Relaxed structures from a DFT study of cyclo[CH(CH3)CH2CH2CH2CH2] adsorbed on Sc/Si-terminated ScSi(010) (axes c < a < b)

They can include metastable forms and reference structures, such as a clean host or a free molecule. Learned potentials proposed many of the starting structures, and made any amorphous part.

A slab (C6H12Sc32Si32), relaxed in rev-vdW-DF2 with the first 32 atoms held:
82
Lattice="10.8048 0 0 -0.896 10.7675 0 0 0 27.5" pbc="T T F"
Sc 0.619 0.673 6
Sc 6.022 0.673 6
Sc 3.096 3.365 6
Sc 8.499 3.365 6
Sc 0.171 6.057 6
Sc 5.574 6.057 6
Sc 2.648 8.749 6
Sc 8.051 8.749 6
Si 3.321 0.673 6.562
Si 8.723 0.673 6.562
Si 0.395 3.365 6.562
Si 5.798 3.365 6.562
Si 2.873 6.057 6.562
Si 8.275 6.057 6.562
Si -0.053 8.749 6.562
Si 5.35 8.749 6.562
Si 4.559 2.019 8.182
Si 9.961 2.019 8.182
Si 1.634 4.711 8.182
Si 7.036 4.711 8.182
Si 4.111 7.403 8.182
Si 9.514 7.403 8.182
Si 1.186 10.095 8.182
Si 6.588 10.095 8.182
Sc 1.858 2.019 8.744
Sc 7.26 2.019 8.744
Sc 4.335 4.711 8.744
Sc 9.738 4.711 8.744
Sc 1.41 7.403 8.744
Sc 6.812 7.403 8.744
Sc 3.887 10.095 8.744
Sc 9.289 10.095 8.744
Sc 4.559 2.019 10.942
Sc 9.962 2.02 10.942
Sc 1.636 4.713 10.942
Sc 7.036 4.712 10.939
Sc 4.111 7.402 10.939
Sc 9.514 7.402 10.943
Sc 1.187 10.094 10.938
Sc 6.586 10.092 10.941
Si 1.857 2.019 11.495
Si 7.262 2.02 11.497
Si 4.333 4.709 11.496
Si 9.738 4.709 11.498
Si 1.409 7.4 11.496
Si 6.814 7.405 11.496
Si 3.889 10.096 11.495
Si 9.29 10.096 11.496
Si 0.629 0.666 13.139
Si 8.492 3.372 13.145
Si 6.024 0.675 13.161
Si 3.092 3.363 13.162
Si 0.17 6.052 13.163
Si 5.572 6.059 13.158
Si 2.651 8.746 13.157
Si 8.053 8.753 13.163
Sc 3.323 0.668 13.57
Sc 8.723 0.678 13.598
Sc 0.393 3.36 13.604
Sc 5.794 3.37 13.57
Sc 2.873 6.056 13.575
Sc 8.27 6.06 13.571
Sc -0.047 8.746 13.569
Sc 5.349 8.749 13.574
H 9.834 0.565 15.591
H 8.252 1.493 15.785
H 0.722 2.387 15.837
H 10.165 3.623 15.786
C 9.093 0.993 16.313
C -0.024 2.959 16.431
H 7.779 9.662 16.781
H 0.539 3.61 17.116
C 9.879 1.987 17.188
C 7.731 10.646 17.272
H 7.578 0.036 17.566
H 0.655 0.572 17.574
H 9.15 2.571 17.782
C 10.624 1.034 18.132
C 8.678 10.74 18.503
H 9.136 9.772 18.751
H 0.249 1.544 19.007
H 9.011 0.297 19.391

A slab (C6H12Sc32Si32), relaxed in rev-vdW-DF2 with the first 32 atoms held:
82
Lattice="10.8048 0 0 -0.896 10.7675 0 0 0 27.5" pbc="T T F"
Sc 0.619 0.673 6
Sc 6.022 0.673 6
Sc 3.096 3.365 6
Sc 8.499 3.365 6
Sc 0.171 6.057 6
Sc 5.574 6.057 6
Sc 2.648 8.749 6
Sc 8.051 8.749 6
Si 3.321 0.673 6.562
Si 8.723 0.673 6.562
Si 0.395 3.365 6.562
Si 5.798 3.365 6.562
Si 2.873 6.057 6.562
Si 8.275 6.057 6.562
Si -0.053 8.749 6.562
Si 5.35 8.749 6.562
Si 4.559 2.019 8.182
Si 9.961 2.019 8.182
Si 1.634 4.711 8.182
Si 7.036 4.711 8.182
Si 4.111 7.403 8.182
Si 9.514 7.403 8.182
Si 1.186 10.095 8.182
Si 6.588 10.095 8.182
Sc 1.858 2.019 8.744
Sc 7.26 2.019 8.744
Sc 4.335 4.711 8.744
Sc 9.738 4.711 8.744
Sc 1.41 7.403 8.744
Sc 6.812 7.403 8.744
Sc 3.887 10.095 8.744
Sc 9.289 10.095 8.744
Sc 4.555 2.016 10.94
Sc 9.959 2.02 10.939
Sc 1.634 4.71 10.941
Sc 7.037 4.71 10.941
Sc 4.113 7.401 10.939
Sc 9.518 7.407 10.938
Sc 1.185 10.094 10.938
Sc 6.588 10.095 10.941
Si 1.857 2.02 11.495
Si 7.257 2.02 11.498
Si 4.338 4.71 11.498
Si 9.736 4.713 11.497
Si 1.411 7.401 11.495
Si 6.814 7.4 11.497
Si 3.889 10.095 11.495
Si 9.288 10.096 11.494
Si 8.502 3.36 13.146
Si 0.618 0.673 13.157
Si 6.02 0.672 13.16
Si 3.095 3.365 13.159
Si 0.174 6.056 13.161
Si 5.574 6.057 13.153
Si 2.649 8.748 13.157
Si 8.05 8.75 13.16
Sc 3.317 0.669 13.57
Sc 8.725 0.673 13.572
Sc 0.395 3.362 13.572
Sc 5.791 3.36 13.6
Sc 2.873 6.059 13.569
Sc 8.287 6.068 13.588
Sc 5.347 8.748 13.571
Sc -0.051 8.751 13.571
H 7.879 4.928 15.424
H 6.723 3.109 15.815
H 5.011 3.762 15.939
H 8.622 6.401 16.201
H 5.933 6.091 16.313
C 8.047 5.475 16.384
C 5.877 3.347 16.498
H 9.273 3.692 16.706
H 5.559 2.383 16.922
C 6.678 5.711 17.03
C 8.776 4.471 17.308
C 6.33 4.323 17.593
H 9.559 4.967 17.899
H 6.766 6.438 17.854
C 7.668 3.879 18.223
H 7.74 2.784 18.317
H 5.532 4.389 18.35
H 7.752 4.298 19.237

A slab (C6H12Sc32Si32), relaxed in rev-vdW-DF2 with the first 32 atoms held:
82
Lattice="10.8048 0 0 -0.896 10.7675 0 0 0 27.5" pbc="T T F"
Sc 0.619 0.673 6
Sc 6.022 0.673 6
Sc 3.096 3.365 6
Sc 8.499 3.365 6
Sc 0.171 6.057 6
Sc 5.574 6.057 6
Sc 2.648 8.749 6
Sc 8.051 8.749 6
Si 3.321 0.673 6.562
Si 8.723 0.673 6.562
Si 0.395 3.365 6.562
Si 5.798 3.365 6.562
Si 2.873 6.057 6.562
Si 8.275 6.057 6.562
Si -0.053 8.749 6.562
Si 5.35 8.749 6.562
Si 4.559 2.019 8.182
Si 9.961 2.019 8.182
Si 1.634 4.711 8.182
Si 7.036 4.711 8.182
Si 4.111 7.403 8.182
Si 9.514 7.403 8.182
Si 1.186 10.095 8.182
Si 6.588 10.095 8.182
Sc 1.858 2.019 8.744
Sc 7.26 2.019 8.744
Sc 4.335 4.711 8.744
Sc 9.738 4.711 8.744
Sc 1.41 7.403 8.744
Sc 6.812 7.403 8.744
Sc 3.887 10.095 8.744
Sc 9.289 10.095 8.744
Sc 4.561 2.021 10.942
Sc 9.961 2.02 10.939
Sc 1.634 4.71 10.943
Sc 7.036 4.71 10.939
Sc 4.111 7.402 10.938
Sc 9.51 7.401 10.941
Sc 1.186 10.095 10.942
Sc 6.588 10.095 10.942
Si 1.858 2.017 11.497
Si 7.258 2.017 11.496
Si 4.333 4.708 11.496
Si 9.739 4.713 11.496
Si 1.409 7.404 11.496
Si 6.813 7.404 11.495
Si 3.885 10.095 11.495
Si 9.29 10.096 11.496
Si 0.612 0.681 13.143
Si 2.657 8.742 13.14
Si 6.016 0.671 13.162
Si 3.095 3.36 13.163
Si 8.496 3.367 13.158
Si 0.172 6.061 13.162
Si 5.575 6.055 13.157
Si 8.052 8.751 13.161
Sc 3.317 0.668 13.604
Sc 8.719 0.678 13.569
Sc 0.39 3.368 13.57
Sc 5.797 3.365 13.575
Sc 2.878 6.054 13.569
Sc 8.274 6.057 13.574
Sc 5.352 8.744 13.57
Sc -0.054 8.754 13.597
H 1.037 8.659 15.605
H 2.282 0.945 15.762
H -0.556 9.575 15.752
H 2.722 10.453 15.866
C 0.277 9.089 16.305
C 2.869 0.279 16.433
H -0.053 6.987 16.817
H 3.426 0.932 17.121
C 1.03 10.109 17.182
C -0.207 7.98 17.266
H 9.52 8.075 17.465
H 2.567 8.686 17.704
H 0.278 10.721 17.718
C 1.716 9.189 18.2
C 0.627 8.168 18.565
H 1.043 7.222 18.937
H 2.114 9.732 19.07
H -0.008 8.578 19.366

A slab (C6H12Sc32Si32), relaxed in rev-vdW-DF2 with the first 32 atoms held:
82
Lattice="10.8048 0 0 -0.896 10.7675 0 0 0 27.5" pbc="T T F"
Sc 0.619 0.673 6
Sc 6.022 0.673 6
Sc 3.096 3.365 6
Sc 8.499 3.365 6
Sc 0.171 6.057 6
Sc 5.574 6.057 6
Sc 2.648 8.749 6
Sc 8.051 8.749 6
Si 3.321 0.673 6.562
Si 8.723 0.673 6.562
Si 0.395 3.365 6.562
Si 5.798 3.365 6.562
Si 2.873 6.057 6.562
Si 8.275 6.057 6.562
Si -0.053 8.749 6.562
Si 5.35 8.749 6.562
Si 4.559 2.019 8.182
Si 9.961 2.019 8.182
Si 1.634 4.711 8.182
Si 7.036 4.711 8.182
Si 4.111 7.403 8.182
Si 9.514 7.403 8.182
Si 1.186 10.095 8.182
Si 6.588 10.095 8.182
Sc 1.858 2.019 8.744
Sc 7.26 2.019 8.744
Sc 4.335 4.711 8.744
Sc 9.738 4.711 8.744
Sc 1.41 7.403 8.744
Sc 6.812 7.403 8.744
Sc 3.887 10.095 8.744
Sc 9.289 10.095 8.744
Sc 4.559 2.013 10.941
Sc 9.961 2.027 10.94
Sc 1.627 4.711 10.941
Sc 7.032 4.709 10.939
Sc 4.11 7.4 10.94
Sc 9.514 7.407 10.938
Sc 1.193 10.096 10.94
Sc 6.591 10.096 10.937
Si 1.858 2.02 11.492
Si 7.26 2.019 11.498
Si 4.333 4.709 11.492
Si 9.73 4.718 11.504
Si 1.409 7.403 11.499
Si 6.811 7.403 11.496
Si 3.894 10.088 11.505
Si 9.291 10.098 11.489
Si 5.566 6.05 13.143
Si 8.057 8.76 13.136
Si 0.621 0.676 13.156
Si 6.025 0.666 13.166
Si 3.094 3.363 13.157
Si 8.495 3.372 13.164
Si 0.162 6.06 13.167
Si 2.656 8.746 13.166
Sc 3.319 0.675 13.575
Sc 8.729 0.68 13.567
Sc 0.397 3.364 13.575
Sc 5.791 3.359 13.567
Sc 2.865 6.051 13.568
Sc 8.257 6.068 13.605
Sc 5.364 8.736 13.606
Sc -0.047 8.757 13.565
H 8.251 7.261 15.605
H 7.394 5.67 15.874
H 5.25 7.569 15.866
H 6.445 8.943 15.905
C 7.887 6.533 16.37
C 5.898 8.193 16.514
H 10.015 6.207 16.774
H 5.245 8.743 17.207
C 9.05 6.12 17.296
C 6.901 7.316 17.259
H 8.951 5.067 17.599
H 8.296 8.928 17.585
H 6.343 6.588 17.881
C 7.865 8.092 18.167
C 8.955 7.069 18.525
H 9.916 7.548 18.757
H 7.369 8.527 19.048
H 8.655 6.502 19.42

A slab (C6H12Sc32Si32), relaxed in rev-vdW-DF2 with the first 32 atoms held:
82
Lattice="10.8048 0 0 -0.896 10.7675 0 0 0 27.5" pbc="T T F"
Sc 0.619 0.673 6
Sc 6.022 0.673 6
Sc 3.096 3.365 6
Sc 8.499 3.365 6
Sc 0.171 6.057 6
Sc 5.574 6.057 6
Sc 2.648 8.749 6
Sc 8.051 8.749 6
Si 3.321 0.673 6.562
Si 8.723 0.673 6.562
Si 0.395 3.365 6.562
Si 5.798 3.365 6.562
Si 2.873 6.057 6.562
Si 8.275 6.057 6.562
Si -0.053 8.749 6.562
Si 5.35 8.749 6.562
Si 4.559 2.019 8.182
Si 9.961 2.019 8.182
Si 1.634 4.711 8.182
Si 7.036 4.711 8.182
Si 4.111 7.403 8.182
Si 9.514 7.403 8.182
Si 1.186 10.095 8.182
Si 6.588 10.095 8.182
Sc 1.858 2.019 8.744
Sc 7.26 2.019 8.744
Sc 4.335 4.711 8.744
Sc 9.738 4.711 8.744
Sc 1.41 7.403 8.744
Sc 6.812 7.403 8.744
Sc 3.887 10.095 8.744
Sc 9.289 10.095 8.744
Sc 4.559 2.019 10.939
Sc 9.961 2.019 10.943
Sc 1.634 4.711 10.938
Sc 7.033 4.709 10.941
Sc 4.11 7.403 10.942
Sc 9.514 7.404 10.942
Sc 1.187 10.097 10.942
Sc 6.588 10.096 10.939
Si 1.856 2.017 11.496
Si 7.261 2.022 11.496
Si 4.336 4.713 11.495
Si 9.737 4.712 11.496
Si 1.408 7.403 11.496
Si 6.813 7.405 11.496
Si 3.885 10.093 11.496
Si 9.289 10.093 11.497
Si 0.18 6.051 13.14
Si 8.043 8.757 13.143
Si 0.618 0.668 13.163
Si 6.019 0.676 13.158
Si 3.098 3.363 13.157
Si 8.5 3.37 13.163
Si 5.575 6.059 13.161
Si 2.643 8.747 13.162
Sc 3.32 0.673 13.575
Sc 8.717 0.677 13.57
Sc 0.4 3.362 13.57
Sc 5.796 3.366 13.574
Sc 2.874 6.052 13.571
Sc 8.274 6.063 13.598
Sc -0.057 8.745 13.604
Sc 5.345 8.754 13.569
H 9.365 5.962 15.608
H 7.78 6.89 15.76
H 9.711 9.023 15.767
H 0.25 7.769 15.854
C 8.612 6.399 16.31
C -0.498 8.358 16.43
H 8.224 4.303 16.813
H 0.063 9.011 17.116
C 9.378 7.411 17.184
C 8.126 5.297 17.276
H 7.06 5.432 17.515
H 0.127 5.99 17.658
H 8.635 8.015 17.74
C 10.086 6.479 18.177
C 9.011 5.444 18.547
H 9.446 4.486 18.867
H -0.309 7.011 19.048
H 8.408 5.819 19.387
